Relaxed structures from a DFT study of these cases:
- O in place of one Co atom in the top plane of the Co/Si-terminated CoSi2(110) surface
- O in place of one Co atom 1.9 Å below the Co/Si-terminated CoSi2(110) surface
- O in place of one Co atom 3.8 Å below the Co/Si-terminated CoSi2(110) surface

They can include metastable forms, forms that only their symmetry keeps from distorting, and reference structures, such as a clean host or a free molecule. Many lattices were held, and may come from another functional. Learned potentials proposed many of the starting structures, and made any amorphous part.

A slab (23 Co, 1 O and 48 Si atoms), relaxed in rev-vdW-DF2 with the first 24 atoms held:
72
Lattice="9.2596 0 0 -3.0865 8.73 0 0 0 23" pbc="T T F"
Si 0.772 1.091 5.5
Co 3.086 1.091 5.5
Si 5.401 1.091 5.5
Co 0 3.274 5.5
Si 2.315 3.274 5.5
Si 6.945 3.274 5.5
Si -0.772 5.456 5.5
Si 3.858 5.456 5.5
Co 6.173 5.456 5.5
Si 0.772 7.639 5.5
Co 3.086 7.639 5.5
Si 5.402 7.639 5.5
Co 0 0 7.39
Si 2.315 0 7.39
Si 6.945 0 7.39
Si -0.772 2.183 7.39
Si 3.858 2.183 7.39
Co 6.173 2.183 7.39
Si 0.772 4.365 7.39
Co 3.087 4.365 7.39
Si 5.401 4.365 7.39
Si -2.315 6.548 7.39
Co 0 6.548 7.39
Si 2.315 6.548 7.39
Si 0.776 1.097 9.27
Co 3.093 1.103 9.268
Si 5.401 1.099 9.286
Co 0.009 3.284 9.268
Si 2.326 3.289 9.3
Si 6.949 3.274 9.284
Si -0.764 5.459 9.287
Si 3.863 5.464 9.275
Co 6.178 5.455 9.311
Si 0.77 7.643 9.284
Co 3.084 7.643 9.312
Si 5.402 7.64 9.278
Si 8.471 2.164 11.123
Si -0.783 8.708 11.123
Co 6.169 8.723 11.149
Si 6.906 0.009 11.193
Si 3.844 2.204 11.167
Co 6.153 2.203 11.18
Si 0.796 4.359 11.167
Co 3.12 4.413 11.196
Si 5.426 4.395 11.231
Si -2.293 6.513 11.192
Co 0.027 6.536 11.182
Si 2.336 6.581 11.233
Si 5.381 7.608 12.913
Co 3.011 1.074 12.974
Co 0.01 3.197 12.975
Si 5.318 1.099 13.052
Si 6.944 3.238 13.103
Si 2.305 3.26 13.068
Si -0.736 5.38 13.054
Si 3.837 5.427 13.149
Si 0.739 7.626 13.104
Co 6.199 5.483 13.22
Co 3.105 7.673 13.223
Si 0.673 0.951 13.251
Si 2.388 0.021 14.921
Co 6.214 1.995 14.927
Si -0.775 2.257 14.922
Si 5.314 4.156 14.878
Co 3.024 4.276 14.944
Si 2.149 6.395 14.878
Co -0.189 6.524 14.929
Si 3.834 2.079 14.997
Si 0.683 4.307 14.997
Si 6.699 6.934 14.96
Si 4.317 8.627 14.958
O 5.428 7.67 15.86

A slab (23 Co, 1 O and 48 Si atoms), relaxed in rev-vdW-DF2 with the first 24 atoms held:
72
Lattice="9.2596 0 0 -3.0865 8.73 0 0 0 23" pbc="T T F"
Si 0.772 1.091 5.5
Co 3.086 1.091 5.5
Si 5.401 1.091 5.5
Co 0 3.274 5.5
Si 2.315 3.274 5.5
Si 6.945 3.274 5.5
Si -0.772 5.456 5.5
Si 3.858 5.456 5.5
Co 6.173 5.456 5.5
Si 0.772 7.639 5.5
Co 3.086 7.639 5.5
Si 5.402 7.639 5.5
Co 0 0 7.39
Si 2.315 0 7.39
Si 6.945 0 7.39
Si -0.772 2.183 7.39
Si 3.858 2.183 7.39
Co 6.173 2.183 7.39
Si 0.772 4.365 7.39
Co 3.087 4.365 7.39
Si 5.401 4.365 7.39
Si -2.315 6.548 7.39
Co 0 6.548 7.39
Si 2.315 6.548 7.39
Si 0.768 1.068 9.303
Co 3.087 1.099 9.283
Si 5.401 1.115 9.296
Co 0 3.262 9.275
Si 2.321 3.282 9.291
Si 6.948 3.267 9.269
Si -0.749 5.459 9.288
Si 3.851 5.458 9.269
Si 5.402 7.65 9.269
Si 0.782 7.656 9.256
Co 3.1 7.658 9.274
Co 6.185 5.462 9.402
Si 6.905 0.04 11.15
Si -0.755 2.15 11.144
Si 0.781 4.345 11.141
Co 0.074 6.559 11.13
Si 2.343 6.556 11.147
Si 3.838 2.179 11.177
Co 6.171 2.238 11.201
Si 5.329 4.334 11.177
Co 3.084 4.379 11.196
Si -2.255 6.594 11.219
Si -0.773 8.724 11.166
Co 6.151 8.673 11.208
O 7.15 5.903 12.909
Co 3.06 1.092 13.033
Co -0.034 3.251 13.013
Co 3.03 7.649 13.02
Si 0.765 1.083 13.111
Si 5.367 1.093 13.104
Si 6.976 3.103 13.13
Si 2.284 3.288 13.107
Si -0.427 5.444 13.099
Si 3.845 5.472 13.119
Si 0.74 7.65 13.132
Si 5.23 7.831 13.1
Si 6.874 6.441 14.701
Si 5.377 4.43 14.85
Si 3.804 2.185 14.943
Co 6.127 2.221 14.95
Si 2.307 6.594 14.95
Co 6.154 8.651 14.91
Si 6.864 0.024 15.023
Si -0.744 2.153 15.024
Co 3.047 4.378 14.954
Co -0.023 6.514 15.014
Si -0.777 8.728 14.961
Si 0.708 4.247 15.052

A slab (23 Co, 1 O and 48 Si atoms), relaxed in rev-vdW-DF2 with the first 24 atoms held:
72
Lattice="9.2596 0 0 -3.0865 8.73 0 0 0 23" pbc="T T F"
Si 0.772 1.091 5.5
Co 3.086 1.091 5.5
Si 5.401 1.091 5.5
Co 0 3.274 5.5
Si 2.315 3.274 5.5
Si 6.945 3.274 5.5
Si -0.772 5.456 5.5
Si 3.858 5.456 5.5
Co 6.173 5.456 5.5
Si 0.772 7.639 5.5
Co 3.086 7.639 5.5
Si 5.402 7.639 5.5
Co 0 0 7.39
Si 2.315 0 7.39
Si 6.945 0 7.39
Si -0.772 2.183 7.39
Si 3.858 2.183 7.39
Co 6.173 2.183 7.39
Si 0.772 4.365 7.39
Co 3.087 4.365 7.39
Si 5.401 4.365 7.39
Si -2.315 6.548 7.39
Co 0 6.548 7.39
Si 2.315 6.548 7.39
Si 0.763 1.091 9.297
Co 3.087 1.091 9.284
Si 5.41 1.091 9.297
Si 6.936 3.237 9.281
Co -0.005 3.277 9.292
Si 2.312 3.282 9.297
Si 3.826 5.436 9.281
Si -0.74 5.477 9.281
Co 6.173 5.456 9.265
Si 0.775 7.63 9.297
Co 3.091 7.635 9.292
Si 5.41 7.676 9.281
Si 5.237 4.133 11.13
Si -2.151 6.779 11.13
Co 0.01 0.016 11.222
Si 2.367 0.074 11.206
Si 3.806 2.109 11.206
Si -0.769 2.188 11.177
Co 6.163 2.167 11.222
Si 0.768 4.361 11.177
Co 3.075 4.351 11.222
Co 0.012 6.562 11.222
Si 2.319 6.552 11.178
Si 3.856 8.725 11.178
O 6.173 5.456 11.41
Co -0.067 3.321 13.047
Co 3.153 7.592 13.047
Si 5.42 1.048 13.139
Si 0.753 1.135 13.139
Co 3.086 1.091 13.11
Si 2.267 3.277 13.139
Si 0.819 7.636 13.139
Si 6.927 3.184 13.163
Si 3.778 5.41 13.162
Si -0.692 5.503 13.162
Si 5.419 7.73 13.162
Si 5.468 4.46 14.727
Si 6.878 6.453 14.726
Co 0.018 0.019 15.006
Si -0.742 2.189 15.005
Si 3.866 2.194 14.97
Co 6.155 2.164 15.006
Si 0.775 4.335 15.005
Co 3.074 4.342 15.006
Co 0.012 6.571 15.006
Si 2.311 6.577 15.005
Si -0.78 8.718 14.97
Si 3.829 8.724 15.005

A slab (23 Co, 1 O and 48 Si atoms), relaxed in rev-vdW-DF2 with the first 24 atoms held:
72
Lattice="9.2596 0 0 -3.0865 8.73 0 0 0 23" pbc="T T F"
Si 0.772 1.091 5.5
Co 3.086 1.091 5.5
Si 5.401 1.091 5.5
Co 0 3.274 5.5
Si 2.315 3.274 5.5
Si 6.945 3.274 5.5
Si -0.772 5.456 5.5
Si 3.858 5.456 5.5
Co 6.173 5.456 5.5
Si 0.772 7.639 5.5
Co 3.086 7.639 5.5
Si 5.402 7.639 5.5
Co 0 0 7.39
Si 2.315 0 7.39
Si 6.945 0 7.39
Si -0.772 2.183 7.39
Si 3.858 2.183 7.39
Co 6.173 2.183 7.39
Si 0.772 4.365 7.39
Co 3.087 4.365 7.39
Si 5.401 4.365 7.39
Si -2.315 6.548 7.39
Co 0 6.548 7.39
Si 2.315 6.548 7.39
Si 0.768 1.068 9.3
Co 3.087 1.091 9.285
Si 5.406 1.115 9.3
Co 0.02 3.26 9.283
Si 2.336 3.285 9.3
Si 6.956 3.271 9.267
Si -0.766 5.446 9.267
Si 3.851 5.466 9.267
Co 6.173 5.457 9.343
Si 0.751 7.627 9.3
Si 5.39 7.642 9.267
Co 3.067 7.653 9.284
Si 6.936 0.039 11.15
Si -0.758 2.148 11.154
Si 3.866 2.191 11.15
Co 6.185 2.24 11.191
Si 0.808 4.364 11.154
Co 3.136 4.392 11.191
Si 5.414 4.382 11.238
Co -0.05 6.517 11.191
Si 2.276 6.542 11.15
Si 6.932 6.53 11.238
Si -0.777 8.72 11.15
Co 6.164 8.675 11.19
Co 3.087 1.091 12.988
Co -0.034 3.298 12.988
Co 3.125 7.612 12.976
Si 0.775 1.116 13.062
Si 5.402 1.062 13.059
Si 2.293 3.262 13.062
Si 6.931 3.31 13.11
Si -0.81 5.457 13.11
Si 3.898 5.455 13.108
Si 0.799 7.648 13.059
Si 5.416 7.602 13.108
Co 0.014 0.027 14.88
Co 6.159 2.146 14.881
Si -0.759 2.197 14.927
Si 0.762 4.349 14.926
Co 3.065 4.342 14.88
Si 5.331 4.256 14.938
Co 0.03 6.573 14.881
Si 2.336 6.572 14.929
Si -2.236 6.65 14.939
Si 3.843 8.703 14.929
Si 2.361 0.064 14.972
Si 3.813 2.118 14.972
O 6.177 5.453 15.742

A slab (23 Co, 1 O and 48 Si atoms), relaxed in rev-vdW-DF2 with the first 24 atoms held:
72
Lattice="9.2596 0 0 -3.0865 8.73 0 0 0 23" pbc="T T F"
Si 0.772 1.091 5.5
Co 3.086 1.091 5.5
Si 5.401 1.091 5.5
Co 0 3.274 5.5
Si 2.315 3.274 5.5
Si 6.945 3.274 5.5
Si -0.772 5.456 5.5
Si 3.858 5.456 5.5
Co 6.173 5.456 5.5
Si 0.772 7.639 5.5
Co 3.086 7.639 5.5
Si 5.402 7.639 5.5
Co 0 0 7.39
Si 2.315 0 7.39
Si 6.945 0 7.39
Si -0.772 2.183 7.39
Si 3.858 2.183 7.39
Co 6.173 2.183 7.39
Si 0.772 4.365 7.39
Co 3.087 4.365 7.39
Si 5.401 4.365 7.39
Si -2.315 6.548 7.39
Co 0 6.548 7.39
Si 2.315 6.548 7.39
Si 0.734 1.039 9.323
Co 3.06 1.1 9.29
Si 5.377 1.1 9.284
Co 0.017 3.253 9.289
Si 2.322 3.284 9.277
Si 6.928 3.294 9.284
Si -0.756 5.436 9.284
Si 3.851 5.446 9.276
Co 6.156 5.478 9.29
Si 0.796 7.63 9.284
Co 3.112 7.63 9.289
Si 5.438 7.691 9.323
Si 2.418 0.004 11.149
Si -0.802 2.281 11.149
Si 6.975 6.45 11.149
Si 3.756 8.726 11.149
Si 3.895 2.19 11.194
Co 6.215 2.152 11.205
Si 5.406 4.327 11.194
Si 0.767 4.402 11.194
Co 3.087 4.365 11.182
Si 2.278 6.539 11.194
Co -0.042 6.577 11.205
O -3.087 8.729 12.315
Co 3.042 1.078 13.018
Co 0.003 3.227 13.017
Co 6.17 5.502 13.016
Co 3.131 7.65 13.016
Si 5.393 1.102 13.147
Si 2.329 3.293 13.118
Si 6.93 3.279 13.147
Si 3.844 5.436 13.119
Si -0.758 5.451 13.148
Si 0.782 7.626 13.147
Si 0.786 1.111 13.366
Si 5.387 7.618 13.369
Si 2.363 0.024 15.025
Si -0.763 2.237 15.026
Si 3.826 2.153 14.969
Co 6.162 2.19 14.994
Si 0.754 4.323 14.97
Co 3.087 4.365 14.978
Si 5.421 4.408 14.973
Co 0.012 6.539 14.994
Si 6.936 6.49 15.029
Si 2.349 6.58 14.972
Si 3.807 8.702 15.028
Co 0 0 15.228

A slab (23 Co, 1 O and 48 Si atoms), relaxed in rev-vdW-DF2 with the first 24 atoms held:
72
Lattice="9.2596 0 0 -3.0865 8.73 0 0 0 23" pbc="T T F"
Si 0.772 1.091 5.5
Co 3.086 1.091 5.5
Si 5.401 1.091 5.5
Co 0 3.274 5.5
Si 2.315 3.274 5.5
Si 6.945 3.274 5.5
Si -0.772 5.456 5.5
Si 3.858 5.456 5.5
Co 6.173 5.456 5.5
Si 0.772 7.639 5.5
Co 3.086 7.639 5.5
Si 5.402 7.639 5.5
Co 0 0 7.39
Si 2.315 0 7.39
Si 6.945 0 7.39
Si -0.772 2.183 7.39
Si 3.858 2.183 7.39
Co 6.173 2.183 7.39
Si 0.772 4.365 7.39
Co 3.087 4.365 7.39
Si 5.401 4.365 7.39
Si -2.315 6.548 7.39
Co 0 6.548 7.39
Si 2.315 6.548 7.39
Si 0.762 1.106 9.204
Si 5.367 1.106 9.304
Co 0.018 3.251 9.302
Si 2.337 3.307 9.294
Si 6.931 3.306 9.277
Si -0.732 5.449 9.288
Si 3.862 5.47 9.274
Co 6.172 5.486 9.28
Si 0.798 7.643 9.276
Co 3.096 7.645 9.263
Si 5.436 7.707 9.346
Co 3.021 1.083 9.355
Si 6.999 0.029 11.095
Si -2.258 6.437 11.141
Si 3.886 2.192 11.224
Co 6.207 2.185 11.195
Si -0.809 2.305 11.161
Si 0.8 4.428 11.174
Co 3.116 4.384 11.191
Si 5.426 4.354 11.196
Co -0.01 6.617 11.194
Si 2.324 6.58 11.182
Si 2.401 0.047 11.298
O 0.768 0.262 11.905
Co 0.038 3.27 13.001
Co 6.223 5.535 13.012
Co 3.231 7.713 12.968
Si 2.37 3.336 13.138
Si 6.973 3.326 13.137
Si -0.704 5.484 13.14
Si 3.887 5.468 13.117
Si 0.867 7.666 13.119
Si 5.527 1.143 13.165
Co 3.236 1.162 13.198
Si 0.91 1.211 13.342
Si 5.427 7.592 13.344
Co 0.051 0.039 15.041
Si -0.683 2.291 15.025
Co 6.271 2.254 15.018
Si 3.994 2.356 14.97
Si 0.804 4.329 14.975
Co 3.126 4.456 14.995
Si 5.499 4.49 15.019
Co 0.101 6.555 14.971
Si 2.438 6.689 14.964
Si -0.714 8.69 14.953
Si 6.936 0.011 15.053
Si -2.25 6.502 15.059
